Relaxed structures from a DFT study of the aqueous cleavage of the Ge-Ge bond of GeH2(OH)-GeH3 (a cluster model of germanium) by water; 3 further explicit waters

They can include metastable forms and fragments. Learned potentials proposed many of the starting structures.

The reactants' complex (2 Ge, 14 H and 5 O atoms, singlet), relaxed in B3LYP-D4 in a continuum of water:
21
pbc="F F F"
O -1.731 -0.026 0.984
Ge -0.683 0.748 2.275
Ge 1.619 0.873 1.482
O 1.328 -1.747 -1.345
O -1.632 1.462 -1.306
O 0.536 0.51 -2.651
O -0.766 -2.437 0.258
H -1.712 0.518 0.154
H -0.879 -0.191 3.479
H -1.294 2.136 2.569
H 1.666 1.554 0.102
H 2.227 -0.539 1.363
H 2.471 1.694 2.471
H 0.571 -2.023 -0.764
H 2.034 -1.504 -0.726
H -0.84 1.144 -1.812
H -1.435 2.385 -1.086
H 0.322 0.24 -3.557
H 0.833 -0.321 -2.197
H -1.171 -1.566 0.522
H -1.466 -2.911 -0.215

The products' complex (2 Ge, 14 H and 5 O atoms, singlet), relaxed in B3LYP-D4 in a continuum of water:
21
pbc="F F F"
O 0.483 2.022 0.234
Ge 0.581 1.807 -1.572
Ge -1.471 -0.946 1.8
O -2.417 -0.656 -1.982
O 2.151 0.24 1.511
O 0.225 0.079 -1.939
O 1.941 -1.548 -0.565
H -0.42 1.892 0.57
H 2.037 2.147 -1.888
H -0.53 2.6 -2.259
H -2.679 -1.699 2.387
H -0.556 -0.479 2.946
H -0.689 -1.878 0.862
H -1.463 -0.406 -1.932
H -2.762 -0.455 -1.099
H 1.678 -0.097 2.287
H 1.542 0.915 1.122
H -1.971 0.279 1.013
H 0.849 -0.543 -1.479
H 1.419 -2.302 -0.251
H 2.051 -0.971 0.234

An intermediate (2 Ge, 14 H and 5 O atoms, singlet), relaxed in B3LYP-D4 in a continuum of water:
21
pbc="F F F"
O 0.613 -0.13 -1.7
Ge 0.072 -1.868 -1.545
Ge -2.272 1.297 0.015
O 1.398 -1.236 1.912
O 0.507 2.635 1.316
O -0.506 -2.07 0.163
O 1.924 0.73 0.367
H -0.174 0.451 -1.757
H -1.085 -2.096 -2.517
H 1.339 -2.706 -1.65
H -1.881 0.969 -1.515
H -3.812 1.564 -0.326
H -2.508 -0.252 0.389
H 0.693 -1.642 1.342
H 2.096 -1.905 1.985
H 1.39 1.531 0.739
H 0.675 3.494 0.895
H -1.297 -1.514 0.325
H -0.409 2.37 1.011
H 1.794 -0.047 1.033
H 1.444 0.426 -0.483

A reactant or product on its own (1 Ge, 4 H and 2 O atoms, singlet), relaxed in B3LYP-D4 in a continuum of water:
7
pbc="F F F"
O 0.535 -0.457 1.396
Ge 0.063 -0.376 -0.35
O -0.666 1.252 -0.656
H -0.24 -0.505 1.98
H -1.077 -1.352 -0.643
H 1.387 -0.521 -1.099
H -0.002 1.959 -0.628
